Relaxed point defects in InGa2P3 (Cc)

Each is one defect in a periodic cell, named by the atoms that it adds and removes. Nearby atoms may have rearranged, and its site needn't be the most stable one. Unless it was free, the lattice is the bulk crystal's, which may come from another functional.

One P vacancy (Ga16In8P23, charge +3), relaxed in r2SCAN:
47
Lattice="-5.6988 5.9496 6.4471 -5.6988 -5.9496 6.4471 8.0109 5.9496 6.4755" pbc="T T T"
In -1.103 -1.038 3.225
P -2.331 1.08 3.893
P 1.077 2.802 4.047
In -2.048 1.43 6.315
Ga 1.174 2.941 6.467
Ga -2.266 4.955 6.454
Ga 4.588 4.964 6.491
P -0.03 4.835 7.167
P 6.821 4.843 7.185
P 0.161 0.948 7.325
P -3.532 3.133 7.32
P 3.378 3.117 7.323
Ga -6.852 -2.915 9.67
Ga -6.848 0.942 9.674
Ga 0.025 1.005 9.698
Ga -3.375 3.038 9.695
Ga 3.419 2.982 9.701
In 0.016 4.913 9.687
Ga -3.355 6.917 9.694
Ga 3.424 6.962 9.698
In -3.415 -1.006 10.105
P -4.61 1.148 10.367
P 2.259 1.088 10.391
P -1.143 7.046 10.405
P -7.889 -0.988 10.533
P -0.979 -0.977 10.537
P -8.04 2.846 10.48
P -1.174 2.842 10.528
P -4.434 4.977 10.52
P 2.233 8.803 10.525
P 2.443 4.969 10.554
Ga -7.718 2.524 12.75
Ga 1.848 4.989 12.78
In -4.539 1.017 12.925
In 2.295 1.005 12.887
Ga -1.162 2.912 12.903
Ga -4.502 4.96 12.866
In -1.172 6.983 12.923
Ga 2.281 8.899 12.882
P -2.294 4.83 13.626
P -9.041 0.95 13.771
P -2.164 0.966 13.777
P -5.733 3.138 13.757
P 1.083 3.056 13.771
P 1.248 6.963 13.785
Ga -5.686 2.992 16.15
In -2.261 4.914 16.138

One P vacancy (Ga16In8P23, charge -3), loosely relaxed in r2SCAN:
47
Lattice="-5.6988 5.9496 6.4471 -5.6988 -5.9496 6.4471 8.0109 5.9496 6.4755" pbc="T T T"
In -1.198 -1.031 3.311
P 1.142 2.91 4.012
P -2.326 1.12 4.062
Ga -5.065 -1.04 6.329
Ga 1.108 2.886 6.405
In -5.736 -4.944 6.495
Ga -5.717 2.913 6.492
Ga -2.276 4.954 6.451
Ga 4.562 4.963 6.484
In -2.711 0.702 6.73
Ga -2.812 -2.712 6.794
P -0.014 4.854 7.116
P 6.798 4.821 7.245
P -0.021 0.966 7.28
P 3.377 3.042 7.257
P -3.478 3.119 7.295
In -3.198 -1.066 9.207
Ga 3.487 3.009 9.64
In 0.031 4.93 9.635
Ga -6.814 -2.951 9.672
Ga -6.805 1.026 9.674
Ga 0.034 0.98 9.663
Ga -3.442 3.013 9.68
Ga -3.44 6.909 9.691
Ga 3.502 6.948 9.666
P -4.528 1.024 10.343
P 2.266 1.121 10.411
P 2.43 4.972 10.426
P -1.159 7.046 10.383
P -7.866 -0.971 10.521
P -1.171 2.867 10.508
P 2.252 8.789 10.542
P -0.987 -0.968 10.575
P -8.078 2.844 10.623
P -4.473 4.956 10.578
In -4.594 1.107 12.872
Ga -1.033 2.967 12.902
In -1.019 6.942 12.913
Ga -4.596 4.963 12.96
P -2.298 4.844 13.627
P -2.148 1.036 13.737
P -5.892 3.143 13.743
P 1.225 3.193 13.741
P -9.04 0.93 13.769
P 1.385 6.81 13.751
Ga -5.672 3.035 16.121
In -2.249 4.928 16.162

One P vacancy (Ga16In8P23, charge +1), loosely relaxed in r2SCAN:
47
Lattice="-5.6988 5.9496 6.4471 -5.6988 -5.9496 6.4471 8.0109 5.9496 6.4755" pbc="T T T"
In -1.146 -0.975 3.227
Ga -1.137 2.985 3.335
P 1.161 2.962 3.943
P -2.354 1.059 4.113
Ga 1.143 2.965 6.38
Ga 4.545 4.975 6.421
Ga -5.693 2.973 6.458
Ga -2.251 4.885 6.469
In -2.464 0.748 6.715
P -0.007 4.845 7.189
P 6.79 4.861 7.173
P 0.077 0.986 7.267
P -3.487 3.061 7.315
P 3.361 3.114 7.303
In -3.366 -0.89 9.245
Ga -6.804 0.97 9.721
Ga 0.038 0.995 9.656
Ga 3.422 3.007 9.696
Ga -3.419 3.057 9.685
In 0.026 4.919 9.724
Ga -3.382 6.962 9.696
Ga 3.471 6.963 9.729
P -4.557 1.107 10.362
P 2.263 1.106 10.401
P -1.141 7.064 10.402
P -1.068 -0.952 10.465
P -1.178 2.849 10.527
P -8.04 2.874 10.501
P -4.45 5.009 10.518
P -7.877 -0.982 10.553
P 2.449 4.98 10.589
P 2.238 8.812 10.55
Ga -7.737 2.56 12.79
In -4.498 0.986 12.888
In 2.293 1.028 12.913
Ga -1.13 2.945 12.901
Ga -4.54 5.01 12.882
Ga 2.092 5.005 12.92
In -1.146 6.988 12.921
P -2.301 4.853 13.629
P -5.699 3.115 13.745
P -9.024 0.903 13.766
P -2.131 0.989 13.792
P 1.107 3.078 13.843
P 1.25 6.981 13.818
Ga -5.683 3.039 16.157
In -2.248 4.925 16.156

One P vacancy (Ga16In8P23, charge -1), loosely relaxed in r2SCAN:
47
Lattice="-5.6988 5.9496 6.4471 -5.6988 -5.9496 6.4471 8.0109 5.9496 6.4755" pbc="T T T"
In -1.194 -1.023 3.261
Ga -1.105 2.975 3.315
P 1.196 2.98 3.918
P -2.334 1.081 4.12
Ga 1.201 2.969 6.353
Ga 4.526 4.974 6.39
In -5.695 -4.994 6.468
Ga -5.599 -1.119 6.512
Ga -5.7 2.928 6.466
Ga -2.232 4.94 6.472
Ga -2.637 -2.892 6.648
In -2.431 0.907 6.765
P 0.028 4.837 7.185
P 6.76 4.815 7.179
P 0.136 1.038 7.255
P 3.413 3.079 7.278
P -3.49 3.166 7.312
In -3.315 -0.924 8.948
Ga 0.053 0.992 9.637
Ga -6.8 1.005 9.735
Ga -3.443 3.037 9.689
Ga 3.482 2.999 9.675
In 0.059 4.915 9.728
Ga -3.415 6.924 9.682
Ga 3.493 6.951 9.731
P -4.531 1.04 10.338
P -1.091 -0.957 10.416
P 2.275 1.106 10.41
P -1.14 7.05 10.391
P -7.854 -0.986 10.547
P -1.173 2.845 10.519
P 2.24 8.801 10.541
P -8.068 2.855 10.599
P -4.478 4.983 10.551
P 2.49 4.954 10.597
In -4.6 1.072 12.881
Ga -1.124 2.923 12.902
Ga -4.585 4.977 12.925
In -1.071 6.936 12.911
P -2.302 4.829 13.63
P -5.856 3.146 13.732
P -9.022 0.882 13.768
P -2.175 0.99 13.778
P 1.112 3.026 13.82
P 1.35 6.858 13.798
Ga -5.681 3.038 16.108
In -2.233 4.92 16.166

One P vacancy (Ga16In8P23, charge -2, atomic moments summing to 0.6 μB), loosely relaxed in r2SCAN:
47
Lattice="-5.6988 5.9496 6.4471 -5.6988 -5.9496 6.4471 8.0109 5.9496 6.4755" pbc="T T T"
In -1.191 -1.019 3.26
Ga -1.127 3.001 3.28
P 1.158 2.944 3.949
P -2.336 1.101 4.061
Ga 1.153 2.944 6.383
Ga 4.548 4.96 6.36
In -5.702 -4.9 6.48
Ga -5.711 2.969 6.48
Ga -2.263 4.931 6.476
Ga -5.543 -0.886 6.653
In -2.51 0.834 6.673
Ga -2.368 -2.941 6.785
P -0.004 4.835 7.192
P 6.775 4.869 7.177
P 0.091 0.993 7.251
P -3.49 3.127 7.3
P 3.367 3.125 7.318
In -3.34 -1.17 8.705
Ga 0.031 0.968 9.637
Ga -3.447 2.981 9.676
Ga 3.47 3.046 9.74
In 0.055 4.922 9.744
Ga -3.437 6.908 9.686
Ga 3.477 6.928 9.713
Ga -6.81 1.053 9.768
P -4.499 0.933 10.243
P -1.12 -0.985 10.379
P 2.264 1.12 10.413
P -1.163 7.058 10.395
P -1.182 2.837 10.519
P -4.473 4.945 10.547
P -7.868 -0.962 10.552
P 2.255 8.799 10.555
P -8.065 2.902 10.702
P 2.453 4.993 10.658
In -4.51 0.967 12.791
Ga -1.105 2.928 12.91
Ga -4.558 4.959 12.924
In -1.137 6.997 12.921
P -2.294 4.846 13.626
P -5.673 3.034 13.723
P -9.014 0.895 13.769
P -2.144 0.965 13.759
P 1.112 3.132 13.8
P 1.212 7.006 13.842
Ga -5.653 3.024 16.11
In -2.243 4.933 16.165

One P vacancy (Ga16In8P23, charge -4, atomic moments summing to 0.5 μB), relaxed in r2SCAN:
47
Lattice="-5.6988 5.9496 6.4471 -5.6988 -5.9496 6.4471 8.0109 5.9496 6.4755" pbc="T T T"
In -1.187 -1.037 3.286
P -2.324 1.11 4.03
P 1.104 2.895 4.041
Ga 1.102 2.892 6.419
In -5.703 -4.907 6.501
Ga -5.106 -1.05 6.462
Ga -5.68 2.895 6.496
Ga -2.322 4.975 6.483
Ga 4.599 4.957 6.467
In -2.639 0.564 6.688
Ga -2.737 -2.524 6.754
P -0.038 4.849 7.135
P 6.842 4.828 7.217
P 0.022 0.966 7.29
P -3.433 3.046 7.269
P 3.37 3.071 7.26
In -3.298 -1.075 9.198
Ga -6.828 1.033 9.65
Ga 3.481 3.022 9.644
Ga -6.844 -2.959 9.666
Ga 0.028 0.967 9.668
Ga -3.448 2.997 9.654
In 0.039 4.925 9.661
Ga -3.445 6.937 9.66
Ga 3.493 6.921 9.676
P -4.557 1.034 10.356
P 2.265 1.121 10.413
P -1.166 7.053 10.382
P -7.872 -0.968 10.532
P -1.185 2.854 10.516
P 2.426 4.965 10.493
P 2.259 8.782 10.546
P -1.019 -0.974 10.56
P -8.071 2.839 10.579
P -4.456 4.961 10.555
In -4.595 1.085 12.881
Ga -1.067 2.934 12.916
In -1.036 6.967 12.914
Ga -4.563 4.964 12.953
P -2.283 4.848 13.623
P -9 1.039 13.741
P -2.162 0.989 13.743
P 1.161 3.177 13.743
P 1.354 6.829 13.742
P -5.831 3.137 13.752
Ga -5.663 3.041 16.12
In -2.248 4.926 16.162

One Ga vacancy (Ga15In8P24, charge -3), relaxed in r2SCAN:
47
Lattice="-5.6988 5.9496 6.4471 -5.6988 -5.9496 6.4471 8.0109 5.9496 6.4755" pbc="T T T"
In -1.175 -1.02 3.113
P -2.345 1.102 3.956
P 1.085 2.858 4.08
Ga -2.338 -3.015 6.43
In -2.339 1.133 6.506
Ga 1.166 2.931 6.479
Ga -2.268 4.894 6.528
Ga 4.702 4.964 6.516
P -3.48 -1.079 7.154
P 0.009 4.872 7.178
P 0.106 0.968 7.313
P -3.587 3.148 7.299
P 3.39 3.103 7.308
Ga -6.873 0.95 9.592
Ga -3.365 3.032 9.609
Ga -6.873 -2.929 9.691
In -3.394 -1 9.684
Ga 0.04 0.974 9.705
Ga 3.413 3.017 9.711
In 0.026 4.942 9.718
Ga -3.408 6.927 9.68
Ga 3.401 7.018 9.681
P -4.607 1.133 10.365
P 2.272 1.079 10.438
P -1.172 7.083 10.41
P -0.998 -1.005 10.541
P -8.057 2.843 10.499
P -4.47 4.962 10.518
P -7.901 -0.983 10.572
P -1.164 2.847 10.559
P 2.416 4.998 10.574
P 2.198 8.759 10.638
In -4.517 1.052 12.885
Ga -1.094 2.94 12.95
Ga -4.538 4.96 12.892
In 2.203 0.887 13.001
Ga 2.239 5.066 12.99
In -1.011 6.977 12.973
P -2.294 4.859 13.625
P 1.218 10.535 13.557
P -9.039 0.964 13.748
P -2.134 0.968 13.748
P -5.791 3.103 13.703
P 1.358 7.117 13.749
P 1.138 3.092 13.779
Ga -5.598 3.003 16.095
In -2.312 4.818 16.185

One Ga vacancy (Ga15In8P24, charge -2, atomic moments summing to 0.6 μB), relaxed in r2SCAN:
47
Lattice="-5.6988 5.9496 6.4471 -5.6988 -5.9496 6.4471 8.0109 5.9496 6.4755" pbc="T T T"
In -1.163 -1.033 3.094
P -2.323 1.089 3.947
P 1.079 2.855 4.08
Ga -2.33 -3.015 6.452
In -2.327 1.118 6.499
Ga 1.166 2.926 6.477
Ga -2.264 4.913 6.512
Ga 4.695 4.964 6.538
P -3.476 -1.079 7.154
P 0.009 4.865 7.172
P 0.109 0.968 7.315
P -3.566 3.147 7.271
P 3.394 3.099 7.314
Ga -6.863 0.981 9.575
Ga -3.392 3.03 9.609
Ga -6.874 -2.928 9.681
In -3.411 -1.007 9.684
Ga 0.031 0.98 9.705
Ga 3.425 3.015 9.712
In 0.02 4.935 9.709
Ga -3.42 6.927 9.682
Ga 3.426 6.969 9.709
P -4.609 1.134 10.363
P 2.262 1.098 10.448
P -1.187 7.059 10.429
P -8.04 2.85 10.506
P -1.184 2.849 10.55
P -4.471 4.957 10.519
P -7.874 -0.962 10.555
P -1.019 -0.983 10.56
P 2.41 4.978 10.579
P 2.214 8.78 10.562
In -4.525 1.045 12.89
Ga -4.548 4.956 12.907
In 2.203 0.889 13.008
Ga -1.099 2.939 12.951
Ga 2.24 5.058 12.987
In -1.015 6.967 12.991
P 1.233 10.516 13.52
P -2.305 4.846 13.634
P -9.038 0.965 13.749
P -5.775 3.096 13.738
P 1.375 7.132 13.707
P -2.144 0.979 13.765
P 1.136 3.092 13.771
Ga -5.668 3.007 16.148
In -2.279 4.882 16.196

One In vacancy (Ga16In7P24, charge -3), relaxed in r2SCAN:
47
Lattice="-5.6988 5.9496 6.4471 -5.6988 -5.9496 6.4471 8.0109 5.9496 6.4755" pbc="T T T"
In -1.153 -1.027 3.087
P -2.318 1.107 3.93
P 1.072 2.827 4.043
Ga 1.173 2.914 6.43
In -2.307 1.019 6.459
Ga 4.702 4.95 6.511
Ga -2.296 5.054 6.493
P -3.469 -1.143 7.144
P 6.952 5.087 7.07
P -0.023 4.819 7.163
P 0.105 0.975 7.308
P -3.488 3.12 7.283
P 3.393 3.104 7.302
Ga -6.87 -2.917 9.558
Ga -3.39 6.933 9.561
In -3.395 -1.048 9.673
Ga -6.858 0.983 9.673
Ga 0.138 1.004 9.72
Ga 3.389 2.914 9.714
Ga -3.409 3.03 9.672
In 0.029 4.91 9.704
Ga 3.441 6.936 9.709
P -4.592 1.1 10.386
P -1.163 7.056 10.402
P -7.883 -0.984 10.54
P -1.004 -0.961 10.542
P -1.188 2.835 10.546
P -8.043 2.863 10.505
P -4.461 4.988 10.511
P 2.422 4.952 10.563
P 2.255 8.819 10.551
P 2.246 1.139 10.69
In -4.533 1.019 12.928
Ga -8.018 2.825 12.92
Ga -4.525 4.966 12.894
In -1.106 6.961 12.941
Ga -1.013 2.935 12.972
Ga 2.246 4.845 12.966
Ga 2.22 8.974 12.975
P -9.21 0.963 13.67
P 1.219 2.861 13.69
P -5.752 3.107 13.74
P -2.295 4.827 13.65
P -2.136 0.971 13.768
P 1.298 6.91 13.773
Ga -5.666 3.023 16.14
In -2.315 5.054 16.211

One In vacancy (Ga16In7P24, charge -2, atomic moments summing to 0.6 μB), relaxed in r2SCAN:
47
Lattice="-5.6988 5.9496 6.4471 -5.6988 -5.9496 6.4471 8.0109 5.9496 6.4755" pbc="T T T"
In -1.135 -1.001 3.072
P -2.306 1.104 3.942
P 1.071 2.821 4.048
Ga 1.168 2.919 6.449
In -2.296 1.018 6.484
Ga 4.697 4.941 6.535
Ga -2.292 5.034 6.476
P 6.964 5.097 7.034
P -3.467 -1.139 7.147
P -0.024 4.826 7.161
P 0.125 0.977 7.348
P -3.487 3.117 7.282
P 3.386 3.084 7.33
Ga -6.854 -2.945 9.55
Ga -3.421 6.935 9.548
In -3.414 -1.045 9.676
Ga -6.858 0.983 9.662
Ga -3.419 3.032 9.671
In 0.021 4.913 9.698
Ga 3.451 6.937 9.712
Ga 0.054 0.996 9.776
Ga 3.428 2.973 9.752
P -4.596 1.104 10.383
P -1.187 7.054 10.378
P -7.857 -1 10.524
P -8.014 2.881 10.496
P -4.459 4.995 10.512
P -1.027 -0.987 10.563
P 2.254 1.12 10.606
P -1.206 2.856 10.57
P 2.412 4.973 10.57
P 2.243 8.799 10.555
In -4.528 1.02 12.924
Ga -8.005 2.848 12.91
Ga -4.534 4.97 12.907
In -1.112 6.963 12.924
Ga -1.021 2.941 12.992
Ga 2.249 4.86 12.967
Ga 2.224 8.968 12.973
P -9.193 0.968 13.625
P 1.228 2.859 13.655
P -5.748 3.105 13.738
P -2.303 4.842 13.659
P -2.132 0.969 13.775
P 1.29 6.914 13.766
Ga -5.675 3.017 16.133
In -2.279 4.983 16.223

One interstitial P atom (Ga16In8P25, charge +1), loosely relaxed in r2SCAN:
49
Lattice="-5.6988 5.9496 6.4471 -5.6988 -5.9496 6.4471 8.0109 5.9496 6.4755" pbc="T T T"
In -1.283 -0.914 3.21
Ga -1.091 2.986 3.263
P -2.388 1.173 4.025
P 1.089 2.766 4.136
Ga -2.238 5.058 6.342
In -5.678 -4.947 6.444
Ga -5.692 -1.015 6.447
Ga 1.171 2.861 6.506
Ga 4.563 4.923 6.451
In -2.297 1.072 6.608
P -3.66 3.25 6.89
P -3.464 -1.116 7.165
P -0.066 4.751 7.199
P 6.781 4.862 7.158
P 3.386 3.065 7.312
P 0.152 0.91 7.352
Ga -3.843 3.52 9.153
Ga -6.751 1.099 9.557
P -2.507 1.8 9.638
Ga -3.372 6.957 9.65
In -3.413 -1.196 9.681
Ga 0.266 0.777 9.728
Ga 3.483 2.988 9.679
In -0.018 4.821 9.731
Ga 3.411 6.881 9.739
P -7.711 -0.918 10.445
P 2.461 1.003 10.409
P -1.159 6.989 10.39
P 2.193 8.794 10.379
P -1.008 -1.068 10.538
P -4.457 1.019 10.47
P -8.004 2.881 10.482
P -4.597 5.115 10.533
P 2.395 4.901 10.559
P -0.852 2.609 10.769
Ga 2.136 8.927 12.7
Ga -7.979 2.952 12.853
Ga -4.517 4.896 12.923
In -1.121 6.943 12.916
In -4.562 0.961 13.017
Ga -1.062 2.829 13.111
P -2.264 4.782 13.578
P -8.988 1.003 13.731
P -5.776 3.066 13.702
P 1.301 6.948 13.686
P -2.173 0.893 13.825
P 1.168 3.069 13.826
Ga -5.722 2.954 16.059
In -2.101 4.85 16.1

One interstitial P atom (Ga16In8P25, charge +3), loosely relaxed in r2SCAN:
49
Lattice="-5.6988 5.9496 6.4471 -5.6988 -5.9496 6.4471 8.0109 5.9496 6.4755" pbc="T T T"
In -1.145 -1.021 3.234
P -2.301 1.115 3.925
P 1.09 2.833 4.02
Ga 1.072 3.02 6.348
Ga -5.652 -0.997 6.439
In -2.43 1.024 6.424
Ga -5.66 2.917 6.445
Ga -2.254 4.971 6.452
Ga 4.606 4.997 6.461
In -5.734 -4.945 6.591
P -3.439 -1.154 7.172
P -0.031 4.873 7.177
P 0.116 0.975 7.349
P 3.367 2.999 7.333
P -3.463 3.144 7.302
P 2.275 0.972 8.08
Ga -6.832 -2.933 9.666
In -3.442 -1.016 9.683
Ga -6.801 0.994 9.671
Ga -3.434 3.024 9.674
In 0.051 4.914 9.684
Ga -3.383 6.938 9.664
Ga 3.475 6.926 9.704
Ga -0.134 0.991 9.824
Ga 3.53 3.099 9.786
P -1.133 7.058 10.315
P -4.577 1.119 10.388
P 2.25 1.099 10.366
P -7.801 -0.965 10.539
P -7.987 2.838 10.528
P -4.445 4.989 10.48
P 2.232 8.749 10.55
P -1.064 -1.027 10.556
P -1.23 2.921 10.567
P 2.416 4.992 10.559
Ga -4.609 4.87 12.798
In -0.9 7.01 12.773
In -4.534 1.031 12.899
Ga -7.958 2.917 12.894
Ga -1.109 2.9 12.933
P 1.118 10.732 13.631
P -9.003 0.975 13.738
P -2.324 4.996 13.664
P -2.168 0.973 13.793
P -5.75 3.082 13.753
P 1.093 3.144 13.754
P 1.362 6.913 13.788
Ga -5.66 3.032 16.117
In -2.156 4.792 16.287

One interstitial P atom (Ga16In8P25, charge -1), relaxed in r2SCAN:
49
Lattice="-5.6988 5.9496 6.4471 -5.6988 -5.9496 6.4471 8.0109 5.9496 6.4755" pbc="T T T"
In -1.138 -1.006 3.262
Ga -1.06 3.035 3.297
P -2.281 1.134 4.002
P 1.146 2.849 4.136
P -4.04 3.281 5.942
Ga -2.327 -3.002 6.434
In -5.641 -5.04 6.501
Ga -5.646 -0.985 6.492
In -2.105 0.984 6.528
Ga 1.227 2.941 6.516
Ga 4.528 5.002 6.514
Ga -1.962 5.11 6.509
P -3.424 -1.065 7.213
P 6.72 4.829 7.221
P 0.252 4.97 7.21
P 0.277 0.952 7.389
P 3.418 3.091 7.354
P -2.717 3.177 7.62
In -3.419 -0.985 9.743
Ga -6.749 1.042 9.679
Ga 3.465 3 9.73
In 0.097 4.959 9.731
Ga -3.389 6.921 9.725
Ga 0.09 0.981 9.76
Ga 3.456 6.97 9.78
Ga -3.262 3.102 9.872
P -4.523 1.198 10.395
P 1.988 8.724 10.369
P 2.324 1.074 10.466
P -8.032 2.851 10.521
P -1.183 7.031 10.451
P -1.037 -0.953 10.573
P -7.705 -0.905 10.564
P -4.441 4.994 10.607
P 2.474 4.97 10.607
P -1.032 2.872 10.663
Ga 1.838 8.795 12.754
In -4.416 1.176 12.926
Ga -0.956 2.939 13.029
Ga -4.448 4.939 12.992
In -1.199 6.893 12.994
P -5.821 3.135 13.695
P -8.95 0.968 13.797
P -2.085 1.031 13.834
P 1.252 3.062 13.843
P -2.25 4.751 13.789
P 1.191 6.849 13.8
Ga -5.856 3.022 16.035
In -2.189 4.817 16.424

One interstitial P atom (Ga16In8P25, charge -3), loosely relaxed in r2SCAN:
49
Lattice="-5.6988 5.9496 6.4471 -5.6988 -5.9496 6.4471 8.0109 5.9496 6.4755" pbc="T T T"
In -1.123 -0.999 3.188
P -2.267 1.14 3.921
P 1.183 2.883 4.046
In -5.687 -4.872 6.446
Ga 1.165 3.018 6.42
Ga -2.169 4.933 6.442
Ga -5.576 -0.971 6.466
In -2.166 1.075 6.452
Ga 4.595 5.122 6.453
P 0.299 0.872 7.037
P 6.836 4.875 7.131
P -3.334 -1.078 7.161
P -3.55 3.095 7.159
P 3.393 3.221 7.279
P 0.008 4.857 7.269
P -1.038 2.841 9.288
Ga 0.195 0.917 9.382
Ga -6.919 0.905 9.593
Ga -3.523 2.923 9.568
Ga -3.365 6.967 9.6
Ga -6.749 -2.906 9.708
In -3.31 -0.965 9.685
Ga 3.494 3.09 9.653
Ga 3.502 6.92 9.687
P -4.737 1.04 10.309
P -1.174 7.09 10.318
P 2.297 1.178 10.389
P -4.395 4.947 10.374
P -7.939 -1.011 10.505
P -0.898 -0.92 10.486
P -8.007 2.84 10.453
P 2.204 8.76 10.471
In -0.007 4.752 10.571
P 2.546 5.002 10.582
P -1.944 2.066 11.158
Ga -4.435 4.859 12.719
Ga -7.909 2.932 12.843
Ga -0.927 3.309 12.797
Ga 2.263 8.883 12.826
In -4.483 0.931 12.87
In -1.185 7.073 12.855
P -5.684 3.064 13.642
P -8.963 0.975 13.672
P -2.317 4.951 13.688
P 1.233 6.921 13.693
P -2.108 1.103 13.827
P 1.217 3.157 13.842
Ga -5.693 3.031 16.041
In -2.323 4.926 16.184

One interstitial P atom (Ga16In8P25, charge +2, atomic moments summing to 0.5 μB), loosely relaxed in r2SCAN:
49
Lattice="-5.6988 5.9496 6.4471 -5.6988 -5.9496 6.4471 8.0109 5.9496 6.4755" pbc="T T T"
In -1.13 -1.021 3.23
P -2.293 1.119 3.917
P 1.104 2.838 4.011
Ga -5.671 -0.989 6.437
In -2.468 1.03 6.416
Ga -5.688 2.923 6.448
Ga 1.131 3.009 6.356
Ga -2.235 4.969 6.446
Ga 4.583 4.961 6.486
In -5.714 -4.947 6.641
P -3.45 -1.151 7.162
P 6.816 4.804 7.181
P -0.014 4.862 7.164
P 0.069 0.981 7.269
P 3.376 3.061 7.314
P -3.477 3.15 7.291
P 2.037 0.898 8.27
Ga -6.819 -2.926 9.657
In -3.423 -1.014 9.674
Ga -6.791 0.999 9.661
Ga -3.418 3.028 9.662
Ga 3.532 3.109 9.738
In 0.066 4.931 9.673
Ga -3.357 6.942 9.661
Ga 3.478 6.944 9.68
Ga -0.16 0.982 9.821
P -4.565 1.123 10.38
P 2.285 1.131 10.44
P -1.122 7.059 10.359
P -7.791 -0.964 10.536
P -7.984 2.847 10.52
P -1.209 2.918 10.545
P -4.429 4.99 10.476
P 2.244 8.767 10.549
P -1.048 -1.029 10.563
P 2.431 5.006 10.552
Ga -4.557 4.87 12.809
In -4.522 1.033 12.899
Ga -7.947 2.924 12.885
Ga -1.111 2.916 12.923
In -1.018 6.981 12.855
P -2.294 4.876 13.646
P -8.976 0.976 13.731
P -5.742 3.087 13.747
P 1.104 3.13 13.749
P -2.148 0.976 13.766
P 1.319 6.917 13.776
Ga -5.652 3.024 16.116
In -2.145 4.805 16.238

One interstitial Ga atom (Ga17In8P24, charge +3), relaxed in r2SCAN:
49
Lattice="-5.6988 5.9496 6.4471 -5.6988 -5.9496 6.4471 8.0109 5.9496 6.4755" pbc="T T T"
In -1.13 -1.036 3.245
P -2.287 1.108 3.916
P 1.102 2.84 4.037
In -2.385 1.025 6.408
Ga 1.094 3.03 6.375
Ga 4.678 5.027 6.439
Ga -5.635 -0.988 6.463
Ga -5.651 2.905 6.462
Ga -2.243 4.96 6.46
In -5.666 -4.949 6.588
P -3.408 -1.13 7.186
P -0.022 4.877 7.188
P 0.128 0.972 7.334
P -3.44 3.117 7.311
P 3.375 3.103 7.33
Ga 2.397 0.988 8.037
Ga -6.814 -2.934 9.673
In -3.417 -1.012 9.699
Ga -6.806 0.983 9.7
Ga -3.414 3.014 9.686
In 0.04 4.919 9.697
Ga -3.4 6.931 9.677
Ga 3.489 6.922 9.71
Ga -0.077 0.99 9.779
Ga 3.506 3.118 9.795
P -1.159 7.059 10.34
P -4.574 1.114 10.396
P 2.263 1.1 10.395
P -7.812 -0.979 10.546
P -1.028 -1.013 10.544
P -8 2.835 10.527
P -4.436 4.977 10.501
P -1.201 2.89 10.556
P 2.404 5.009 10.578
P 2.231 8.731 10.561
Ga -4.577 4.86 12.832
In -0.909 6.988 12.796
In -4.521 1.027 12.901
Ga -7.947 2.923 12.899
Ga -1.042 2.864 12.915
P 1.168 10.755 13.637
P -2.299 4.871 13.659
P -8.969 0.972 13.751
P -2.143 0.965 13.792
P -5.737 3.073 13.76
P 1.145 3.113 13.756
P 1.355 6.91 13.82
Ga -5.662 3.019 16.125
In -2.171 4.774 16.28

One interstitial Ga atom (Ga17In8P24, charge +1), loosely relaxed in r2SCAN:
49
Lattice="-5.6988 5.9496 6.4471 -5.6988 -5.9496 6.4471 8.0109 5.9496 6.4755" pbc="T T T"
In -1.093 -1.012 3.223
P -2.319 1.091 3.914
P 1.031 2.834 3.915
Ga 1.145 2.909 6.237
Ga -5.679 -1.014 6.448
In -2.277 1.019 6.43
Ga -2.262 4.936 6.428
In -5.69 -4.948 6.483
Ga -5.695 2.902 6.451
Ga 4.601 4.949 6.507
P -3.424 -1.129 7.124
P -0.028 4.835 7.162
P 0.124 0.938 7.284
P -3.472 3.089 7.279
P 3.391 3.086 7.338
Ga 1.211 2.976 8.856
Ga -6.903 -2.938 9.607
In -3.421 -1.033 9.632
Ga -3.437 6.912 9.639
Ga -0.028 0.843 9.745
Ga -6.775 0.934 9.665
Ga -3.411 2.997 9.656
Ga 3.457 6.917 9.691
Ga 3.662 2.999 9.811
In -0.133 5.129 9.786
P -4.56 1.079 10.388
P 2.304 1.064 10.425
P -7.864 -0.99 10.512
P -1.193 2.842 10.514
P -4.416 4.958 10.523
P 2.4 4.963 10.546
P -1.264 7.193 10.47
P 2.242 8.763 10.549
P -1.075 -1.045 10.581
P -7.874 2.826 10.571
In -4.526 1.011 12.909
Ga -7.921 2.904 12.945
Ga -1.126 2.902 12.888
Ga -4.511 4.929 12.894
In -1.108 6.948 12.987
P -2.285 4.805 13.625
P 1.141 10.762 13.632
P -8.981 0.944 13.735
P 1.093 3.086 13.721
P -2.145 0.957 13.767
P -5.713 3.086 13.778
P 1.293 6.895 13.776
Ga -5.646 3.029 16.141
In -2.238 4.874 16.15

One interstitial Ga atom (Ga17In8P24, charge +2, atomic moments summing to 0.6 μB), loosely relaxed in r2SCAN:
49
Lattice="-5.6988 5.9496 6.4471 -5.6988 -5.9496 6.4471 8.0109 5.9496 6.4755" pbc="T T T"
In -1.091 -1.009 3.216
P -2.316 1.085 3.925
P 1.044 2.827 3.912
Ga 1.132 2.9 6.218
In -2.289 1.027 6.442
Ga -5.7 2.907 6.45
Ga -2.268 4.922 6.445
In -5.698 -4.947 6.481
Ga -5.688 -1.012 6.452
Ga 4.588 4.967 6.511
P -3.435 -1.125 7.122
P -0.011 4.807 7.184
P 0.126 0.945 7.301
P -3.481 3.087 7.289
P 3.362 3.087 7.339
Ga 1.214 2.967 8.843
Ga -6.907 -2.942 9.623
In -3.429 -1.026 9.629
Ga -3.429 6.904 9.627
Ga -6.774 0.933 9.66
Ga -3.411 3 9.658
Ga 3.466 6.927 9.68
Ga -0.048 0.826 9.752
Ga 3.663 3.007 9.816
In -0.128 5.132 9.812
P -4.558 1.084 10.398
P 2.285 1.081 10.405
P -7.857 -0.987 10.527
P -1.169 2.84 10.507
P -4.413 4.961 10.527
P 2.399 4.952 10.534
P -1.25 7.209 10.466
P 2.256 8.767 10.549
P -1.077 -1.071 10.58
P -7.879 2.826 10.558
In -4.521 1.015 12.917
Ga -7.938 2.908 12.938
Ga -1.097 2.906 12.897
Ga -4.501 4.924 12.895
In -1.114 6.94 12.99
P -2.281 4.802 13.621
P 1.129 10.761 13.624
P -8.984 0.942 13.724
P 1.107 3.084 13.734
P -2.143 0.972 13.762
P -5.725 3.089 13.763
P 1.287 6.902 13.771
Ga -5.622 3.03 16.119
In -2.224 4.872 16.14
